Relaxed point defects in Cd2TeO5 (C2/c)

Each is one defect in a periodic cell, named by the atoms that it adds and removes. Nearby atoms may have rearranged, and its site needn't be the most stable one. Unless it was free, the lattice is the bulk crystal's, which may come from another functional.

Cd in place of one O atom (Cd21O49Te10, charge +4), loosely relaxed in r2SCAN:
80
Lattice="-5.5335 7.9958 0.0055 8.4535 0 6.975 8.1469 2.6653 -6.9916" pbc="T T T"
Cd 5.835 5.297 -5.583
O 7.405 3.5 -5.258
Cd 3.407 7.757 -4.706
Cd 9.105 5.164 -4.391
O 5.366 1.74 -4.314
O 5.413 6.951 -4.206
O 5.656 9.513 -3.558
Te 6.854 2.696 -3.498
O 5.638 4.171 -3.426
Te 6.8 8.01 -3.407
O 2.549 9.271 -3.388
O 7.967 6.556 -3.202
Cd 3.899 2.715 -2.773
O 8.204 3.804 -2.708
O 2.622 6.388 -2.746
O 8.178 9.137 -2.667
Cd 10.037 8.016 -2.347
Cd 9.991 2.675 -2.11
Cd 4.578 5.627 -2.13
Cd -1.139 7.86 -2.09
O 11.514 4.727 -1.903
O 6.125 1.925 -1.799
O 0.69 4.579 -1.742
O 6.024 7.368 -1.708
Cd 13.127 2.91 -1.435
Cd 7.709 5.476 -1.191
Cd 2.221 8.029 -1.201
O 4.189 3.711 -0.807
O 9.643 6.477 -0.795
O -1.418 6.328 -0.549
O 4.094 9.123 -0.534
Cd 2.27 2.359 -0.372
O -1.214 3.721 -0.161
O 4.282 1.184 -0.121
Te 11.039 5.421 -0.071
Te 5.576 2.584 -0.002
O 10.027 3.819 0.008
Te -0.002 5.15 0.035
O 4.222 6.539 -0.038
O 6.826 9.282 0.003
Te 10.886 10.559 0.048
O 6.866 3.939 0.095
O 12.224 6.887 0.122
Te 5.469 7.939 0.086
O 1.276 6.523 0.184
O 12.581 4.345 0.444
O 1.518 0.432 0.468
O 6.854 1.361 0.704
O 10.435 8.922 0.682
O 1.277 3.905 0.821
O 6.801 6.74 0.76
Cd 3.132 5.166 1.244
Cd 8.634 2.586 1.287
Cd -2.037 7.694 1.384
Cd 8.586 7.869 1.38
Cd 11.725 2.684 1.526
O 4.923 3.338 1.681
O 10.313 6.024 1.699
O -0.574 5.831 1.839
O 5.043 8.631 1.92
Cd 6.354 5.175 2.279
Cd 1.018 7.791 2.297
O 2.925 1.577 2.467
O 8.266 4.225 2.778
O 2.931 6.799 2.779
O 10.848 3.843 3.189
O 2.962 4.077 3.253
O 8.452 1.363 3.362
Te 4.187 2.649 3.388
O 8.535 6.807 3.445
O 5.396 1.21 3.545
Te 9.689 5.305 3.458
Te 4.167 7.974 3.596
O 5.503 6.642 3.774
O 5.531 3.767 4.17
O 10.855 1.102 4.673
Cd 7.478 2.81 4.681
O 3.373 7.102 5.349
Cd 5.195 5.338 5.657
O 7.066 0.956 6.142

Cd in place of one O atom (Cd21O49Te10, charge +3, atomic moments summing to 0.8 μB), loosely relaxed in r2SCAN:
80
Lattice="-5.5335 7.9958 0.0055 8.4535 0 6.975 8.1469 2.6653 -6.9916" pbc="T T T"
O 4.078 9.66 -6.272
Cd 6.026 5.248 -5.599
O 7.58 3.448 -5.164
Cd 3.573 7.898 -4.86
O 5.329 1.78 -4.293
Cd 9.126 5.178 -4.256
O 5.458 6.945 -4.258
Te 6.875 2.67 -3.466
O 2.382 9.107 -3.45
O 5.655 9.514 -3.525
O 5.718 4.199 -3.399
Te 6.808 8.025 -3.414
O 7.91 6.53 -3.167
Cd 3.875 2.831 -2.797
O 2.618 6.29 -2.658
O 8.231 9.135 -2.728
O 8.251 3.669 -2.586
Cd -1.14 7.982 -2.197
Cd 4.599 5.654 -2.113
Cd 10.066 8.05 -2.082
Cd 10.121 2.638 -1.956
O 11.521 4.683 -1.856
O 6.064 1.926 -1.763
O 0.661 4.539 -1.747
O 5.98 7.393 -1.73
Cd 13.396 2.914 -1.387
Cd 2.115 8.008 -1.261
Cd 7.616 5.445 -1.186
O 4.119 3.743 -0.809
O 9.533 6.35 -0.75
O -1.256 6.492 -0.621
O 3.951 9.015 -0.505
Cd 2.128 2.37 -0.44
O -1.392 3.943 -0.183
O 6.609 9.451 -0.211
O 4.124 1.257 -0.105
O 11.983 7.041 -0.065
Te 5.47 2.608 0.036
Te -0.009 5.196 0.014
Te 11.022 5.428 -0.049
O 9.781 9.288 0.036
Te 11.031 10.648 -0.022
O 10.079 3.782 0.108
O 6.779 3.956 0.14
O 4.421 6.416 0.072
Te 5.466 7.971 0.081
O 1.383 6.451 0.203
O 12.617 4.499 0.52
O 6.718 1.371 0.748
O 6.92 6.917 0.749
O 1.161 3.832 0.821
Cd 8.576 2.593 1.294
Cd 3.071 5.137 1.274
Cd -2.07 7.719 1.388
Cd 8.768 7.901 1.418
Cd 11.82 2.726 1.488
O 4.813 3.403 1.706
O 10.407 6.075 1.745
O -0.575 5.874 1.821
O 5.112 8.716 1.908
Cd 6.312 5.284 2.203
Cd 1.011 7.781 2.347
O 2.911 1.587 2.491
O 2.997 6.875 2.64
O 8.213 4.312 2.744
O 10.738 3.777 3.144
O 8.45 1.419 3.299
Te 4.148 2.693 3.448
O 2.846 4.076 3.357
Te 9.688 5.308 3.455
O 8.6 6.853 3.458
Te 4.174 8.03 3.539
O 5.416 1.291 3.574
O 5.549 6.728 3.74
O 5.459 3.863 4.19
Cd 7.416 2.865 4.636
O 10.835 1.166 4.677
O 3.364 7.247 5.176
Cd 5.286 5.468 5.74
O 7.152 1.247 6.238

Cd in place of one Te atom (Cd21O50Te9, charge -4), loosely relaxed in r2SCAN:
80
Lattice="-5.5335 7.9958 0.0055 8.4535 0 6.975 8.1469 2.6653 -6.9916" pbc="T T T"
O 4.243 9.249 -6.321
Cd 5.906 5.148 -5.818
O 7.468 3.546 -5.028
Cd 3.66 7.895 -4.796
O 5.548 6.8 -4.289
O -0.04 9.555 -4.187
Te 6.848 8.006 -3.587
Te 6.851 2.748 -3.454
Te 1.308 5.331 -3.494
O 5.563 9.361 -3.534
O 2.464 3.854 -3.413
O 5.522 4.07 -3.406
O 8.084 6.581 -3.44
O 2.504 9.256 -3.427
O 8.235 9.153 -2.945
O 2.726 6.462 -2.841
O 8.165 3.742 -2.484
Cd -0.949 8.218 -2.26
Cd 10.144 2.797 -2.174
Cd 4.559 5.468 -2.152
Cd 10.105 8.098 -2.157
O 6.265 7.334 -1.774
O 6.202 1.976 -1.699
O 11.857 4.531 -1.657
O 0.803 4.723 -1.703
Cd 2.218 8.151 -1.408
Cd 2.185 2.759 -1.322
Cd 7.775 5.538 -1.278
Cd 13.584 2.601 -1.242
O -1.278 6.468 -1.009
O 9.791 6.235 -0.891
O 4.126 9.007 -0.849
O 4.13 3.71 -0.738
O 9.521 9.074 -0.298
O -1.213 4.024 -0.137
O 4.418 6.476 -0.114
Te 5.535 8.004 -0.052
O 4.49 1.112 -0.021
Te 5.535 2.655 0.037
O 9.888 3.753 -0.044
Te 11.09 5.212 0.031
Te -0.019 5.45 -0.049
O 1.182 6.908 0.03
Cd -5.532 7.995 0.004
O 6.58 9.547 0.007
O 6.651 4.183 0.099
O 12.284 6.636 0.122
O 1.549 1.586 0.282
O 6.939 6.949 0.723
O 6.945 1.653 0.834
O 1.278 4.425 0.876
O 12.347 4.191 0.994
Cd -2.514 8.058 1.227
Cd 3.295 5.122 1.263
Cd 8.885 7.9 1.307
Cd 8.852 2.508 1.393
O -0.787 6.126 1.641
O 10.268 5.935 1.688
O 4.868 8.683 1.684
O 4.806 3.325 1.76
Cd 0.966 2.561 2.142
Cd 6.512 5.191 2.138
Cd 12.02 2.441 2.246
Cd 0.925 7.863 2.158
O 2.904 6.918 2.47
O 8.346 4.197 2.825
O 2.836 1.507 2.929
O 8.567 1.404 3.413
O 2.987 4.079 3.425
O 5.547 6.589 3.39
O 8.605 6.806 3.397
Te 4.219 7.91 3.439
O 5.507 1.298 3.519
Te 4.223 2.654 3.573
O 11.111 1.104 4.171
O 5.524 3.859 4.274
Cd 7.409 2.764 4.781
O 3.602 7.114 5.013
Cd 5.163 5.512 5.803
O 6.827 1.41 6.306

Cd in place of one Te atom (Cd21O50Te9, charge -3, atomic moments summing to 0.9 μB), loosely relaxed in r2SCAN:
80
Lattice="-5.5335 7.9958 0.0055 8.4535 0 6.975 8.1469 2.6653 -6.9916" pbc="T T T"
O 4.156 9.297 -6.316
Cd 5.915 5.144 -5.795
O 7.465 3.543 -5.027
Cd 3.648 7.882 -4.766
O 5.545 6.815 -4.301
O -0.039 9.56 -4.197
Te 6.847 7.999 -3.576
O 5.569 9.374 -3.559
Te 1.308 5.33 -3.495
Te 6.844 2.746 -3.447
O 2.461 3.852 -3.424
O 5.523 4.077 -3.408
O 8.086 6.581 -3.433
O 2.502 9.257 -3.417
O 8.229 9.15 -2.917
O 2.728 6.457 -2.83
O 8.164 3.746 -2.49
Cd 10.135 2.797 -2.177
Cd 10.111 8.121 -2.182
Cd -0.958 8.2 -2.249
Cd 4.556 5.458 -2.131
O 6.25 7.334 -1.781
O 6.183 1.968 -1.7
O 11.843 4.556 -1.666
O 0.793 4.705 -1.707
Cd 2.222 8.145 -1.39
Cd 2.184 2.744 -1.325
Cd 13.534 2.662 -1.28
Cd 7.786 5.538 -1.273
O -1.299 6.459 -0.966
O 9.79 6.298 -0.869
O 4.137 9.017 -0.843
O 4.104 3.705 -0.722
O 9.57 9.147 -0.279
O 9.886 3.787 -0.052
O -1.221 3.992 -0.146
O 4.43 6.482 -0.099
O 4.451 1.123 -0.016
Te 5.524 2.651 0.033
Te 11.09 5.243 0.03
Te -0.02 5.417 -0.046
O 1.184 6.873 0.037
Cd -5.532 7.995 0.004
Te 5.546 8.008 -0.049
O 6.62 9.536 0.001
O 6.64 4.178 0.084
O 12.292 6.668 0.131
O 1.5 1.512 0.264
O 6.966 6.953 0.707
O 6.933 1.642 0.827
O 1.28 4.362 0.855
O 12.369 4.2 0.951
Cd 3.284 5.122 1.258
Cd 8.885 7.914 1.31
Cd -2.464 7.998 1.266
Cd 8.849 2.514 1.375
O 10.278 5.954 1.691
O -0.773 6.102 1.651
O 4.886 8.691 1.684
O 4.821 3.325 1.766
Cd 6.515 5.201 2.117
Cd 0.959 2.538 2.167
Cd 12.028 2.459 2.234
Cd 0.935 7.863 2.161
O 2.906 6.914 2.475
O 8.344 4.202 2.815
O 2.841 1.51 2.902
O 8.568 1.402 3.403
O 2.985 4.079 3.418
O 5.546 6.582 3.393
O 8.609 6.808 3.408
Te 4.225 7.913 3.433
O 5.501 1.286 3.544
Te 4.223 2.66 3.562
O 11.109 1.099 4.182
O 5.526 3.845 4.287
Cd 7.422 2.777 4.752
O 3.605 7.116 5.013
Cd 5.155 5.515 5.78
O 6.914 1.362 6.301

Te in place of one O atom (Cd20O49Te11, charge +2), loosely relaxed in r2SCAN:
80
Lattice="-5.5335 7.9958 0.0055 8.4535 0 6.975 8.1469 2.6653 -6.9916" pbc="T T T"
Te 2.733 10.435 -6.961
O 4.04 9.254 -6.244
Cd 5.632 5.142 -5.659
O 7.426 3.097 -5.213
Cd 3.628 7.755 -4.643
O 5.653 6.862 -4.325
Cd 9.151 5.186 -4.197
O -0.09 9.43 -4.144
O 5.546 4.031 -3.602
O 5.507 9.408 -3.645
Te 6.81 2.619 -3.47
O 2.51 3.861 -3.471
Te 6.833 8.09 -3.475
O 2.56 9.228 -3.334
O 8.127 6.748 -3.173
O 2.749 6.435 -2.832
O 8.13 3.818 -2.699
O 8.116 9.286 -2.732
Cd -0.914 8.123 -2.308
Cd 10.048 2.746 -2.204
Cd 4.668 5.488 -2.191
O 11.584 4.602 -1.817
O 6.027 7.416 -1.812
O 6.211 1.977 -1.694
O 0.696 4.925 -1.735
Cd 2.531 2.754 -1.559
Cd 2.439 8.118 -1.361
Cd 13.389 2.881 -1.19
Cd 7.871 5.489 -1.144
O -1.453 6.543 -0.771
O 4.188 3.853 -0.731
O 9.81 6.585 -0.74
O 4.196 9.222 -0.61
O 4.211 1.295 -0.151
O 9.685 9.372 -0.231
O 9.68 4.008 -0.148
O 4.276 6.62 -0.125
Te 5.518 2.661 0.024
O -1.062 4.061 -0.038
Te 11.041 5.306 -0.043
Te 0.043 5.668 -0.047
O 1.134 7.135 0.029
Te 5.556 7.995 -0.001
Te 0.339 2.662 0.113
O 6.703 4.115 0.095
O 12.432 6.571 0.145
O 6.832 9.365 0.094
O 12.314 4.025 0.636
O 6.932 6.808 0.619
O 1.312 4.495 0.775
O 6.818 1.628 0.91
Cd 8.826 2.491 1.221
Cd 3.401 5.098 1.229
Cd -2.235 7.789 1.249
Cd 8.788 7.893 1.204
O 10.435 5.957 1.707
O -0.607 6.164 1.747
O 4.853 3.343 1.768
O 5.025 8.592 1.801
Cd 6.584 5.193 2.131
Cd 12.05 2.449 2.169
Cd 1.038 7.904 2.298
O 2.917 1.45 2.641
O 2.892 6.735 2.612
O 8.412 4.119 2.788
O 8.533 1.243 3.298
O 2.858 3.966 3.342
O 8.556 6.745 3.267
Te 9.78 5.333 3.444
Te 4.234 7.811 3.442
Te 4.177 2.63 3.476
O 5.48 6.422 3.509
O 5.482 1.271 3.665
Cd 7.324 2.705 4.315
O 5.444 3.793 4.282
O 5.491 8.89 4.378
Cd 1.852 5.467 4.635
O 3.523 7.033 5.131
Cd 5.145 5.402 5.711
O 7.121 1.646 6.364

Te in place of one O atom (Cd20O49Te11, charge +4), loosely relaxed in r2SCAN:
80
Lattice="-5.5335 7.9958 0.0055 8.4535 0 6.975 8.1469 2.6653 -6.9916" pbc="T T T"
O 3.869 9.456 -6.196
Cd 5.998 5.207 -5.977
O 7.383 3.336 -5.162
Cd 3.696 7.861 -4.696
O -0.202 9.609 -4.301
O 5.626 6.583 -4.226
O 5.601 9.199 -3.832
Te 6.741 2.483 -3.51
Te 6.891 7.867 -3.516
O 2.605 4.072 -3.444
O 8.238 6.435 -3.328
O 2.793 9.572 -3.298
O 6.442 4.195 -2.931
Cd 4.38 5.225 -2.869
O 2.642 6.666 -2.924
O 8.206 9.067 -2.82
Cd 10.274 2.696 -2.442
Cd -1.142 8.084 -2.272
O 6.181 1.719 -1.784
O 0.718 4.818 -1.847
Te 8.65 5.133 -1.763
O 6.173 7.486 -1.752
O 11.928 4.613 -1.659
Cd 13.434 2.713 -1.32
Cd 2.311 2.825 -1.221
Cd 2.296 8.034 -1.171
O 9.936 6.436 -1.005
O 4.421 3.828 -0.913
O 4.119 9.306 -0.801
Cd 6.105 5.416 -0.716
O -1.277 6.535 -0.635
O 4.035 1.293 -0.254
O -1.185 3.925 -0.345
O 4.242 6.683 -0.208
O 9.76 9.221 -0.163
O 9.832 4.059 -0.118
Te 0.078 5.291 -0.069
Te 5.473 2.461 0.007
Te 11.249 5.33 0.045
Te 5.424 8.167 -0.019
Te 11.024 10.627 0.032
O 12.451 6.749 0.128
O 6.706 9.524 0.119
O 1.219 1.347 0.162
O 1.361 6.619 0.218
O 6.883 3.704 0.306
O 1.441 4.051 0.533
O 6.696 1.221 0.729
O 6.665 6.961 0.865
O 12.447 4.229 0.986
Cd 8.661 7.868 1.145
Cd 8.606 2.493 1.21
Cd 3.228 5.206 1.203
Cd -2.3 7.779 1.166
O 4.682 3.218 1.641
O 10.361 6.138 1.604
O 4.694 8.743 1.697
O -0.506 5.676 1.758
Cd 1.209 2.529 2.087
Cd 11.751 2.472 2.177
Cd 0.962 7.71 2.321
Cd 6.544 5.243 2.435
O 8.481 4.207 2.678
O 2.951 1.328 2.825
O 2.962 6.752 2.781
O 8.367 1.342 3.33
O 8.46 6.828 3.253
O 2.904 3.925 3.352
Te 9.736 5.448 3.382
Te 4.255 2.614 3.474
Te 4.175 8.04 3.514
O 5.561 1.272 3.61
O 5.535 6.732 3.709
O 11.001 1.308 4.148
O 5.559 3.89 4.1
Cd 7.443 2.767 4.665
Cd 2.104 5.573 4.656
O 3.561 7.358 5.267
Cd 5.289 5.47 5.727
O 7.099 1.149 6.27

Te in place of one O atom (Cd20O49Te11, charge +6), loosely relaxed in r2SCAN:
80
Lattice="-5.5335 7.9958 0.0055 8.4535 0 6.975 8.1469 2.6653 -6.9916" pbc="T T T"
Te 2.598 10.614 -6.912
O 3.895 9.427 -6.19
Cd 6.021 5.233 -5.972
O 7.369 3.318 -5.173
Cd 3.713 7.857 -4.693
O -0.2 9.645 -4.298
O 5.703 6.63 -4.227
O 5.567 9.243 -3.839
Te 6.76 2.496 -3.493
O 2.672 4.055 -3.451
Te 6.905 7.949 -3.497
O 2.727 9.467 -3.261
O 8.326 6.619 -3.244
O 9.33 4.201 -3.045
O 2.679 6.641 -3.007
O 6.461 4.22 -2.929
Cd 4.439 5.244 -2.867
O 8.143 9.246 -2.788
Cd 10.439 2.531 -2.257
Cd -1.159 8.095 -2.323
O 0.715 4.822 -1.892
O 6.063 1.649 -1.819
O 12.129 4.617 -1.803
Te 8.66 5.277 -1.701
O 6.202 7.477 -1.723
Cd 2.287 8.035 -1.262
Cd 2.391 2.805 -1.165
O 10.138 6.448 -1.175
Cd 13.494 2.69 -1.08
O 4.432 3.831 -0.878
O 4.087 9.257 -0.692
Cd 6.046 5.373 -0.606
O -1.232 6.611 -0.65
O 9.902 4.09 -0.401
O -1.181 4.001 -0.317
O 7.107 3.577 -0.175
O 4.24 6.65 -0.213
O 4.032 1.388 -0.111
Te 5.562 2.456 -0.05
Te 11.361 5.321 -0.057
Te 0.099 5.354 -0.081
O 9.739 9.241 -0.142
Te 5.414 8.114 0.037
O 12.561 6.717 0.137
O 1.29 1.307 0.226
O 1.415 6.644 0.177
O 6.658 9.49 0.196
O 1.425 4.068 0.509
O 6.74 1.243 0.763
O 12.495 4.129 0.836
O 6.702 6.916 0.866
Cd 8.633 2.464 1.149
Cd 3.206 5.225 1.15
Cd -2.273 7.79 1.178
Cd 8.684 7.906 1.213
O 10.374 6.036 1.488
O 5.149 3.466 1.668
O -0.463 5.773 1.777
O 4.675 8.668 1.76
Cd 1.047 2.579 2.027
Cd 11.746 2.447 2.212
Cd 0.957 7.743 2.325
Cd 6.643 5.293 2.511
O 8.548 4.136 2.618
O 4.521 1.014 2.837
O 2.941 6.666 2.825
O 2.922 3.741 3.108
O 8.486 6.768 3.197
Te 9.795 5.406 3.317
O 8.227 1.234 3.363
Te 4.445 2.753 3.395
Te 4.128 7.996 3.55
O 5.512 6.693 3.761
O 10.918 1.291 4.19
O 5.78 3.767 4.194
Cd 2.021 5.634 4.617
Cd 7.808 2.845 4.768
O 3.559 7.319 5.306
Cd 5.33 5.518 5.793
O 7.183 1.185 6.257

Te in place of one O atom (Cd20O49Te11, charge +8), loosely relaxed in r2SCAN:
80
Lattice="-5.5335 7.9958 0.0055 8.4535 0 6.975 8.1469 2.6653 -6.9916" pbc="T T T"
O 4.127 9.425 -6.422
Cd 5.922 5.78 -5.887
O 6.609 3.774 -4.927
Cd 3.688 7.828 -4.662
Cd 9.25 5.225 -4.562
O 5.167 1.833 -4.37
O 5.433 6.547 -3.887
O 5.594 9.264 -3.651
O 2.603 9.394 -3.567
Te 6.831 7.832 -3.488
Te 6.853 2.638 -3.373
Te 1.38 5.49 -3.402
O 2.855 4.311 -3.221
O 8.12 6.502 -3.186
O 8.245 9.112 -3.201
O 2.587 6.834 -2.767
O 8.021 3.883 -2.662
Cd 10.012 2.775 -2.343
Cd 4.433 5.602 -2.153
Cd -1.17 8.071 -2.157
Cd 12.954 2.694 -2.029
O 5.855 2.049 -1.923
O 11.936 4.738 -1.678
O 0.945 4.837 -1.661
O 6.358 7.486 -1.614
Cd 7.843 5.546 -1.107
Cd 2.295 2.811 -0.95
Cd 2.327 8.002 -0.948
O 4.249 3.947 -0.751
O 9.85 6.698 -0.718
O 14.831 3.429 -0.563
O -1.123 3.806 -0.576
O -1.241 6.505 -0.608
O 4.369 9.332 -0.619
O 9.875 4.039 -0.233
O 4.138 1.379 -0.113
Te 11.094 5.429 -0.051
O 4.193 6.741 -0.124
O 7.198 9.491 -0.06
Te 5.486 2.716 0.003
Te 0.046 5.222 -0.009
Te 5.543 8.009 0.041
O 6.858 4.025 0.162
O 12.48 6.663 0.228
O 0.791 1.481 0.345
O 6.846 1.444 0.493
O 1.245 6.593 0.456
O 1.316 3.998 0.748
O 6.82 6.842 0.799
O 9.872 9.435 0.771
Te 13.824 2.69 0.888
O 12.511 4.026 1.04
Cd 8.634 2.709 1.076
Cd 3.23 5.146 1.157
Cd 8.831 7.505 1.282
Cd -2.061 7.742 1.303
O -1.076 5.286 1.6
O 4.882 3.363 1.71
O 10.502 5.995 1.741
O 5.136 8.677 1.835
Cd 1.152 7.936 2.209
Cd 6.555 5.219 2.388
Cd 11.277 2.568 2.694
O 3.028 6.735 2.683
O 8.625 4.177 2.828
O 2.985 1.34 2.888
O 8.476 1.342 3.133
O 2.886 3.939 3.23
Te 4.269 2.707 3.438
O 8.455 6.786 3.363
O 5.648 1.409 3.491
Te 4.198 7.953 3.472
O 5.536 6.689 3.823
O 5.548 3.936 4.116
O 10.795 1.188 4.495
Cd 7.498 2.786 4.464
Cd 1.874 5.352 4.468
O 3.125 7.266 5.143
Cd 5.376 5.382 5.748
Te 3.068 7.835 6.904

Te in place of one O atom (Cd20O49Te11, charge +3, atomic moments summing to 0.8 μB), loosely relaxed in r2SCAN:
80
Lattice="-5.5335 7.9958 0.0055 8.4535 0 6.975 8.1469 2.6653 -6.9916" pbc="T T T"
O 4.1 9.298 -6.213
Cd 5.618 5.245 -5.638
O 7.541 3.278 -5.195
Cd 3.561 7.774 -4.642
Cd 9.075 5.198 -4.308
O 5.574 6.926 -4.257
O -0.061 9.472 -4.166
O 5.527 4.062 -3.624
O 5.6 9.507 -3.602
Te 6.825 2.673 -3.473
O 2.477 3.821 -3.535
Te 6.83 8.111 -3.431
O 2.577 9.273 -3.335
O 8.064 6.705 -3.196
O 2.706 6.405 -2.753
O 8.119 3.858 -2.668
O 8.187 9.263 -2.727
Cd -0.985 8.116 -2.342
Cd 10.002 8.059 -2.335
Cd 10.005 2.74 -2.164
Cd 4.708 5.583 -2.206
O 11.493 4.644 -1.873
O 6.048 7.465 -1.764
O 6.205 2 -1.718
Cd 2.792 2.789 -1.655
O 0.675 4.815 -1.707
Cd 13.345 2.88 -1.252
Cd 2.367 8.151 -1.316
Cd 7.842 5.498 -1.122
O 4.305 3.928 -0.729
O -1.361 6.544 -0.728
O 9.76 6.582 -0.7
O 4.158 9.211 -0.546
Te 0.228 2.591 -0.268
O 4.225 1.333 -0.182
O 9.74 3.988 -0.103
Te 11.043 5.33 -0.057
O 4.314 6.621 -0.077
O 9.69 9.37 -0.1
Te 5.572 2.658 0.032
O -1.127 4.003 -0.017
Te 0.068 5.583 0.01
Te 11.219 10.387 0.006
O 12.384 6.647 0.132
O 1.346 6.887 0.137
Te 5.552 8.018 0.057
O 6.811 9.401 0.09
O 6.827 4.046 0.172
O 12.404 4.092 0.54
O 6.936 6.825 0.65
O 6.834 1.512 0.841
O 1.252 4.24 0.774
Cd 8.814 2.494 1.236
Cd 3.323 5.085 1.166
Cd -2.161 7.811 1.26
Cd 8.798 7.854 1.252
O 10.48 5.953 1.74
O 4.873 3.341 1.751
O -0.582 6.102 1.772
O 5.11 8.627 1.908
Cd 12.129 2.54 2.072
Cd 6.527 5.219 2.139
Cd 1.076 7.851 2.329
O 2.832 1.495 2.542
O 2.969 6.709 2.614
O 8.383 4.146 2.775
O 2.799 3.989 3.249
O 8.507 1.209 3.296
O 8.572 6.749 3.31
Te 4.091 2.638 3.421
Te 9.772 5.317 3.458
Te 4.235 7.802 3.493
O 5.381 1.255 3.582
O 5.591 6.505 3.599
Cd 7.19 2.693 4.1
O 5.35 3.8 4.255
O 5.323 8.814 4.685
O 3.47 6.936 5.149
Cd 5.212 5.412 5.716
O 7.038 1.636 6.189

Te in place of one O atom (Cd20O49Te11, charge +5, atomic moments summing to 0.8 μB), loosely relaxed in r2SCAN:
80
Lattice="-5.5335 7.9958 0.0055 8.4535 0 6.975 8.1469 2.6653 -6.9916" pbc="T T T"
Te 2.574 10.63 -6.926
O 3.869 9.469 -6.167
Cd 6.019 5.179 -5.98
O 7.402 3.344 -5.14
Cd 3.702 7.874 -4.682
O 5.648 6.574 -4.255
O -0.187 9.643 -4.338
O 5.636 9.178 -3.849
Te 6.748 2.476 -3.502
O 2.524 4.04 -3.454
Te 6.909 7.831 -3.508
O 8.228 6.365 -3.251
O 2.823 9.612 -3.247
Cd 4.36 5.14 -3.037
O 2.654 6.641 -2.976
O 6.428 4.186 -2.912
O 8.197 9.022 -2.773
Cd 10.368 2.646 -2.436
Cd -1.155 8.051 -2.23
O 0.639 4.847 -1.874
O 6.133 1.646 -1.819
O 6.145 7.417 -1.754
O 11.928 4.633 -1.652
Te 8.629 5.083 -1.678
Cd 13.452 2.701 -1.319
Cd 2.304 2.818 -1.222
Cd 2.337 8.018 -1.207
O 9.893 6.404 -1.04
O 4.402 3.785 -0.943
O 4.153 9.314 -0.798
Cd 5.931 5.402 -0.737
O -1.316 6.542 -0.565
O -1.186 3.931 -0.314
O 4.061 1.296 -0.181
O 9.829 4.049 -0.182
O 4.186 6.721 -0.158
O 9.777 9.212 -0.159
Te 0.069 5.306 -0.065
Te 5.512 2.455 -0.045
O 7.011 3.677 -0.035
Te 5.429 8.158 -0.002
Te 11.258 5.34 0.051
O 12.406 6.785 0.137
O 6.738 9.492 0.129
O 1.213 1.362 0.178
O 1.323 6.666 0.191
O 1.468 4.079 0.49
O 6.754 1.282 0.742
O 6.664 6.9 0.823
O 12.43 4.25 1.026
Cd 8.62 2.501 1.225
Cd 3.203 5.24 1.242
Cd -2.323 7.806 1.199
Cd 8.635 7.893 1.153
O 4.888 3.299 1.646
O 10.292 6.112 1.562
O 4.721 8.743 1.716
O -0.396 5.621 1.81
Cd 1.187 2.586 2.069
Cd 11.753 2.452 2.19
Cd 0.946 7.721 2.297
Cd 6.498 5.264 2.463
O 8.425 4.235 2.631
O 2.932 6.793 2.808
O 2.912 1.379 2.86
O 8.451 6.859 3.247
O 8.396 1.39 3.349
O 2.952 3.969 3.298
Te 9.695 5.453 3.362
Te 4.287 2.638 3.463
Te 4.17 8.059 3.539
O 5.531 1.244 3.601
O 5.509 6.729 3.728
O 11.025 1.298 4.172
O 5.567 3.879 4.161
Cd 7.471 2.792 4.697
Cd 2.112 5.581 4.663
O 3.568 7.374 5.289
Cd 5.277 5.489 5.753
O 7.095 1.147 6.283

Te in place of one Cd atom (Cd19O50Te11, charge +2), loosely relaxed in r2SCAN:
80
Lattice="-5.5335 7.9958 0.0055 8.4535 0 6.975 8.1469 2.6653 -6.9916" pbc="T T T"
O 3.948 9.545 -6.225
Cd 5.819 5.209 -5.73
O 7.418 3.318 -5.263
Cd 3.529 7.865 -4.757
O 5.495 6.922 -4.256
O -0.032 9.482 -4.192
O 5.568 4.086 -3.639
O 5.659 9.53 -3.601
Te 6.831 2.691 -3.496
Te 1.314 5.309 -3.484
O 8.084 6.6 -3.531
Te 6.825 8.074 -3.514
O 2.589 3.931 -3.396
O 2.584 9.308 -3.351
O 2.626 6.518 -2.78
O 8.237 9.14 -2.791
O 8.143 3.892 -2.732
Cd 4.541 5.476 -2.3
Cd -0.965 8.163 -2.303
Cd 9.984 2.759 -2.21
O 11.601 4.593 -1.841
O 6.302 7.352 -1.777
O 6.212 2.036 -1.729
O 0.781 4.618 -1.656
Cd 2.357 2.738 -1.308
Cd 13.358 2.787 -1.264
Cd 2.27 8.134 -1.251
Cd 7.797 5.451 -1.147
O -1.29 6.489 -0.796
O 9.738 6.487 -0.824
O 4.198 3.852 -0.727
O 4.196 9.134 -0.743
O 4.352 6.578 -0.255
O 4.239 1.278 -0.184
O -1.168 3.893 -0.089
O 9.764 3.927 -0.108
O 9.835 9.266 -0.136
Te -0.009 0.042 0.017
Te 5.516 2.658 0.008
Te 0.001 5.345 -0.017
Te 11.036 5.318 -0.029
Te 5.565 7.996 -0.033
O 12.293 6.729 0.108
O 6.786 9.414 0.129
O 1.212 1.505 0.162
O 6.78 4.041 0.217
O 1.353 6.632 0.164
O 12.393 4.16 0.668
O 6.897 6.828 0.716
O 6.809 1.455 0.758
O 1.393 4.144 0.95
Cd 3.358 5.256 1.12
Cd -2.237 7.797 1.179
Cd 8.789 7.877 1.241
Cd 8.746 2.496 1.251
O -0.658 6.035 1.712
O 10.356 5.977 1.712
O 4.856 8.573 1.71
O 4.811 3.369 1.778
Cd 12.054 2.523 2.2
Te 1.148 2.766 2.325
Cd 6.573 5.225 2.261
Cd 1.066 7.817 2.292
O 2.875 1.546 2.537
O 2.945 6.675 2.801
O 8.403 4.086 2.859
O 8.452 1.293 3.307
O 2.63 3.833 3.29
O 8.476 6.673 3.363
Te 4.217 2.605 3.48
Te 4.244 7.949 3.473
O 5.451 1.224 3.586
O 5.511 6.564 3.648
O 11.092 1.161 4.154
O 5.386 3.83 4.295
Cd 7.453 2.798 4.688
Cd 2.006 5.533 4.783
O 3.622 7.363 5.262
Cd 5.182 5.521 5.782
O 7.122 1.169 6.183
